Relaxed structures: P63/mmc Pt2B(0001) on Fm-3m Li3Sb(111)

14 cells of Pt2B(0001) on 6 of Li3Sb(111), with [5-4-10] along [11-2]; the film is strained by +3.3% and +3.3% in the plane and −2.8% along its normal. The learned potential PET-MAD placed the film on the substrate, for up to three pairs of terminations. DFT then relaxed up to 6 Å on each side of the interface, with the rest of the substrate held and the rest of the film rigid, and the same atoms of each slab alone.

The interface (42 B, 108 Li, 84 Pt and 36 Sb atoms), relaxed in r2SCAN+rVV10:
270
Lattice="-6.9215 -3.9962 0 6.9215 -11.9885 0 0 0 50.4" pbc="T T F"
Li 4.6 -8.006 7.31
Li 2.293 -4.01 7.31
Li -0.014 -0.013 7.31
Li 0.144 -10.578 7.734
Li -2.163 -6.582 7.734
Li -4.47 -2.586 7.734
Li 4.44 -10.763 7.842
Li 2.133 -6.767 7.842
Li -0.175 -2.771 7.842
Sb -0.074 -13.366 8.462
Sb -2.381 -9.37 8.462
Sb -4.688 -5.374 8.462
Sb 2.358 -9.3 8.721
Sb 0.051 -5.304 8.721
Sb -2.256 -1.308 8.721
Li 2.268 -12.019 9.346
Li -0.039 -8.023 9.346
Li -2.347 -4.027 9.346
Li -2.297 -11.984 9.748
Li -4.604 -7.988 9.748
Li -6.911 -3.992 9.748
Li 4.52 -10.715 10.549
Li 2.213 -6.719 10.549
Li -0.094 -2.723 10.549
Li 0.108 -10.611 10.6
Li -2.199 -6.615 10.6
Li -4.506 -2.619 10.6
Li -0.012 -13.334 11.41
Li -2.319 -9.338 11.41
Li -4.626 -5.342 11.41
Li 2.33 -9.314 11.51
Li 0.023 -5.318 11.51
Li -2.284 -1.322 11.51
Sb 2.307 -11.989 12.417
Sb 0 -7.992 12.417
Sb 4.614 -7.992 12.417
Sb -2.307 -3.996 12.417
Sb 2.307 -3.996 12.417
Sb 0 0 12.417
Li 0 -10.656 13.359
Li 4.614 -10.656 13.359
Li -2.307 -6.66 13.359
Li 2.307 -6.66 13.359
Li -4.614 -2.664 13.359
Li 0 -2.664 13.359
Li 0 -13.32 14.3
Li -2.307 -9.324 14.3
Li 2.307 -9.324 14.3
Li -4.614 -5.328 14.3
Li 0 -5.328 14.3
Li -2.307 -1.332 14.3
Li 2.307 -11.989 15.242
Li 0 -7.992 15.242
Li 4.614 -7.992 15.242
Li -2.307 -3.996 15.242
Li 2.307 -3.996 15.242
Li 0 0 15.242
Sb 0 -10.656 16.184
Sb 4.614 -10.656 16.184
Sb -2.307 -6.66 16.184
Sb 2.307 -6.66 16.184
Sb -4.614 -2.664 16.184
Sb 0 -2.664 16.184
Li 0 -13.32 17.126
Li -2.307 -9.324 17.126
Li 2.307 -9.324 17.126
Li -4.614 -5.328 17.126
Li 0 -5.328 17.126
Li -2.307 -1.332 17.126
Li 2.307 -11.989 18.068
Li 0 -7.992 18.068
Li 4.614 -7.992 18.068
Li -2.307 -3.996 18.068
Li 2.307 -3.996 18.068
Li 0 0 18.068
Li 0 -10.656 19.01
Li 4.614 -10.656 19.01
Li -2.307 -6.66 19.01
Li 2.307 -6.66 19.01
Li -4.614 -2.664 19.01
Li 0 -2.664 19.01
Sb 0 -13.32 19.952
Sb -2.307 -9.324 19.952
Sb 2.307 -9.324 19.952
Sb -4.614 -5.328 19.952
Sb 0 -5.328 19.952
Sb -2.307 -1.332 19.952
Li 2.307 -11.989 20.894
Li 0 -7.992 20.894
Li 4.614 -7.992 20.894
Li -2.307 -3.996 20.894
Li 2.307 -3.996 20.894
Li 0 0 20.894
Li 0 -10.656 21.836
Li 4.614 -10.656 21.836
Li -2.307 -6.66 21.836
Li 2.307 -6.66 21.836
Li -4.614 -2.664 21.836
Li 0 -2.664 21.836
Li 0 -13.32 22.778
Li -2.307 -9.324 22.778
Li 2.307 -9.324 22.778
Li -4.614 -5.328 22.778
Li 0 -5.328 22.778
Li -2.307 -1.332 22.778
Sb -0.017 -7.966 23.621
Sb -2.284 -11.975 23.708
Sb 2.337 -11.98 23.665
Sb -2.347 -4.026 23.71
Sb -0.017 -0.031 23.709
Sb 2.276 -3.975 23.774
Li 2.228 -6.631 24.519
Li 2.174 -14.575 24.636
Li 4.632 -10.73 24.573
Li 0.168 -10.556 24.608
Li -0.066 -2.672 24.583
Li -2.319 -6.756 24.729
Li -4.816 -5.289 25.511
Li 4.571 -13.34 25.685
Li 2.931 -8.985 25.761
Li 0.134 -5.219 25.772
Li -0.712 -12.915 25.895
Li -2.344 -10.144 25.869
Li -0.019 -8.101 26.272
Li 2.213 -11.94 26.432
Li -2.334 -4.022 26.359
Li 6.864 -11.902 26.627
Li -4.548 -7.918 26.802
Sb 2.401 -14.592 27.429
Sb 2.191 -6.702 27.368
Sb -0.041 -2.619 27.432
Sb -0.073 -10.661 27.601
Sb 4.497 -10.627 27.558
Sb -2.307 -6.528 27.889
Li 0.039 -13.748 28.324
Li 2.17 -9.319 28.3
Li 4.545 -7.984 28.259
Li -4.925 -5.157 28.293
Li 4.728 -13.165 28.433
Li -2.605 -9.205 28.455
Li 0.334 -5.115 28.628
Li -0.033 -7.999 28.714
Li -2.37 -3.899 28.704
Li 2.141 -12.015 29.129
Pt 1.923 -7.175 30.059
Pt 6.029 -11.564 30.168
Pt -5.083 -3.07 30.195
Pt 0.375 -2.211 30.212
Pt 0.493 -10.016 30.294
Pt 3.776 -9.422 30.34
Pt -1.753 -7.699 30.414
Pt -3.67 -5.666 30.353
Pt 2.267 -4.402 30.412
Pt -0.154 -12.772 30.549
Pt -2.266 -10.653 30.516
Pt -2.399 -2.454 30.625
Pt -1.059 -5.043 30.654
B 1.778 -13.206 31.151
Pt 3.585 -12.018 31.255
B 0.166 -8.154 31.284
B 0.869 -5.696 31.271
B 2.169 -10.435 31.519
B -6.498 -4.329 31.547
B 5.384 -10.145 31.619
B -3.63 -3.946 31.628
B -2.852 -8.992 31.686
B 3.224 -7.867 31.763
B -4.876 -6.731 31.791
B -0.841 -3.278 31.783
B -0.803 -11.218 31.961
Pt 1.434 -7.235 32.748
Pt 0.393 -1.982 32.95
Pt 0.662 -10.203 33.041
Pt -1.258 -8.138 33.038
Pt -5.195 -3.388 32.975
Pt 1.874 -12.67 33.147
Pt 5.699 -11.69 33.113
Pt 3.384 -9.568 33.073
Pt -4.146 -8.333 33.148
Pt -3.536 -5.657 33.131
Pt 0.031 -4.841 33.111
Pt -0.849 -12.919 33.213
Pt -2.594 -10.725 33.214
B 3.985 -12.964 33.256
B -1.538 -6.144 33.321
Pt -2.396 -2.979 33.265
Pt 1.096 -13.641 35.439
Pt 4.063 -13.071 35.439
Pt -0.881 -11.358 35.439
Pt 2.085 -10.787 35.439
Pt 5.051 -10.216 35.439
Pt -2.859 -9.074 35.439
Pt 0.108 -8.504 35.439
Pt 3.074 -7.933 35.439
Pt -4.837 -6.791 35.439
Pt -1.87 -6.22 35.439
Pt 1.096 -5.649 35.439
Pt -3.848 -3.936 35.439
Pt -0.881 -3.366 35.439
Pt 0.108 -0.511 35.439
B -0.552 -13.072 36.785
B 2.414 -12.501 36.785
B 5.381 -11.93 36.785
B -2.529 -10.788 36.785
B 0.437 -10.217 36.785
B 3.403 -9.646 36.785
B -1.541 -7.934 36.785
B 1.426 -7.363 36.785
B -3.518 -5.65 36.785
B -0.552 -5.079 36.785
B 2.414 -4.508 36.785
B -5.496 -3.367 36.785
B -2.53 -2.796 36.785
B 0.437 -2.225 36.785
Pt 1.096 -13.642 38.129
Pt 4.062 -13.071 38.129
Pt -0.882 -11.359 38.129
Pt 2.085 -10.788 38.129
Pt 5.051 -10.217 38.129
Pt -2.859 -9.075 38.129
Pt 0.107 -8.504 38.129
Pt 3.073 -7.934 38.129
Pt -4.837 -6.792 38.129
Pt -1.871 -6.221 38.129
Pt 1.096 -5.65 38.129
Pt -3.848 -3.937 38.129
Pt -0.882 -3.366 38.129
Pt 0.107 -0.512 38.129
Pt -0.551 -13.068 40.425
Pt 2.415 -12.497 40.425
Pt 5.381 -11.926 40.425
Pt -2.529 -10.785 40.425
Pt 0.438 -10.214 40.425
Pt 3.404 -9.643 40.425
Pt -1.54 -7.93 40.425
Pt 1.426 -7.359 40.425
Pt -3.518 -5.647 40.425
Pt -0.551 -5.076 40.425
Pt 2.415 -4.505 40.425
Pt -5.495 -3.363 40.425
Pt -2.529 -2.792 40.425
Pt 0.438 -2.221 40.425
B 1.099 -13.645 41.85
B 4.065 -13.074 41.85
B -0.879 -11.361 41.85
B 2.088 -10.79 41.85
B 5.054 -10.22 41.85
B -2.856 -9.078 41.85
B 0.11 -8.507 41.85
B 3.076 -7.936 41.85
B -4.834 -6.794 41.85
B -1.867 -6.223 41.85
B 1.099 -5.653 41.85
B -3.845 -3.94 41.85
B -0.879 -3.369 41.85
B 0.11 -0.515 41.85
Pt -0.553 -13.079 43.115
Pt 2.413 -12.508 43.115
Pt 5.38 -11.937 43.115
Pt -2.531 -10.796 43.115
Pt 0.436 -10.225 43.115
Pt 3.402 -9.654 43.115
Pt -1.542 -7.941 43.115
Pt 1.425 -7.37 43.115
Pt -3.519 -5.658 43.115
Pt -0.553 -5.087 43.115
Pt 2.413 -4.516 43.115
Pt -5.497 -3.374 43.115
Pt -2.531 -2.803 43.115
Pt 0.436 -2.232 43.115

The strained slab of P63/mmc Pt2B(0001) alone (42 B and 84 Pt atoms), relaxed in r2SCAN+rVV10:
126
Lattice="-6.9215 -3.9962 0 6.9215 -11.9885 0 0 0 25.92" pbc="T T F"
Pt 6.058 -11.848 6.535
Pt 1.425 -7.468 6.532
Pt 2.071 -4.687 6.506
Pt -5.16 -3.17 6.521
Pt -0.207 -12.989 6.621
Pt -3.514 -5.416 6.61
Pt -0.752 -4.934 6.61
Pt -2.304 -2.477 6.639
Pt 0.664 -2.208 6.576
Pt -2.45 -10.774 6.733
Pt 0.854 -10.249 6.688
Pt -2.06 -7.878 6.7
Pt 3.783 -9.426 6.788
B 1.773 -13.209 7.111
B -0.166 -8.554 7.268
Pt 3.513 -12.099 7.402
B -4.576 -6.854 7.628
B -0.743 -11.314 7.762
B 5.392 -10.293 7.765
B 0.887 -5.779 7.781
B -3.608 -3.729 7.837
B -0.805 -3.221 7.845
B -3.227 -9.076 7.85
B 2.977 -7.831 7.874
B -1.696 -6.238 8.01
B -6.533 -4.516 7.988
B 2.071 -10.81 8.324
Pt -0.821 -7.958 9.189
Pt -1.137 -12.919 9.332
Pt 1.773 -12.84 9.276
Pt 2.333 -4.047 9.317
Pt -5.148 -3.648 9.32
Pt 5.643 -11.736 9.419
Pt 0.261 -10.475 9.421
Pt -2.578 -10.161 9.431
Pt 3.02 -9.345 9.43
Pt 1.704 -6.921 9.377
Pt -3.144 -5.751 9.373
Pt -0.378 -5.043 9.38
Pt -2.438 -2.915 9.426
Pt 0.233 -2.149 9.399
B 3.875 -12.884 9.493
Pt 1.052 -13.524 11.705
Pt 4.019 -12.953 11.705
Pt -0.925 -11.24 11.705
Pt 2.041 -10.669 11.705
Pt 5.008 -10.098 11.705
Pt -2.903 -8.957 11.705
Pt 0.064 -8.386 11.705
Pt 3.03 -7.815 11.705
Pt -4.88 -6.673 11.705
Pt -1.914 -6.102 11.705
Pt 1.052 -5.531 11.705
Pt -3.891 -3.819 11.705
Pt -0.925 -3.248 11.705
Pt 0.064 -0.394 11.705
B -0.596 -12.954 13.051
B 2.371 -12.383 13.051
B 5.337 -11.812 13.051
B -2.573 -10.671 13.051
B 0.393 -10.1 13.051
B 3.36 -9.529 13.051
B -1.585 -7.816 13.051
B 1.382 -7.245 13.051
B -3.562 -5.533 13.051
B -0.596 -4.962 13.051
B 2.371 -4.391 13.051
B -5.54 -3.249 13.051
B -2.573 -2.678 13.051
B 0.393 -2.107 13.051
Pt 1.052 -13.525 14.395
Pt 4.018 -12.954 14.395
Pt -0.926 -11.241 14.395
Pt 2.041 -10.67 14.395
Pt 5.007 -10.099 14.395
Pt -2.903 -8.957 14.395
Pt 0.063 -8.387 14.395
Pt 3.03 -7.816 14.395
Pt -4.881 -6.674 14.395
Pt -1.914 -6.103 14.395
Pt 1.052 -5.532 14.395
Pt -3.892 -3.82 14.395
Pt -0.926 -3.249 14.395
Pt 0.063 -0.394 14.395
Pt -0.595 -12.95 16.691
Pt 2.371 -12.38 16.691
Pt 5.338 -11.809 16.691
Pt -2.573 -10.667 16.691
Pt 0.394 -10.096 16.691
Pt 3.36 -9.525 16.691
Pt -1.584 -7.812 16.691
Pt 1.383 -7.242 16.691
Pt -3.561 -5.529 16.691
Pt -0.595 -4.958 16.691
Pt 2.371 -4.387 16.691
Pt -5.539 -3.245 16.691
Pt -2.573 -2.675 16.691
Pt 0.394 -2.104 16.691
B 1.055 -13.527 18.116
B 4.021 -12.956 18.116
B -0.923 -11.244 18.116
B 2.044 -10.673 18.116
B 5.01 -10.102 18.116
B -2.9 -8.96 18.116
B 0.066 -8.389 18.116
B 3.033 -7.818 18.116
B -4.878 -6.677 18.116
B -1.911 -6.106 18.116
B 1.055 -5.535 18.116
B -3.889 -3.822 18.116
B -0.922 -3.251 18.116
B 0.066 -0.397 18.116
Pt -0.597 -12.961 19.381
Pt 2.369 -12.391 19.381
Pt 5.336 -11.82 19.381
Pt -2.575 -10.678 19.381
Pt 0.392 -10.107 19.381
Pt 3.358 -9.536 19.381
Pt -1.586 -7.824 19.381
Pt 1.381 -7.253 19.381
Pt -3.563 -5.54 19.381
Pt -0.597 -4.969 19.381
Pt 2.369 -4.398 19.381
Pt -5.541 -3.257 19.381
Pt -2.575 -2.686 19.381
Pt 0.392 -2.115 19.381
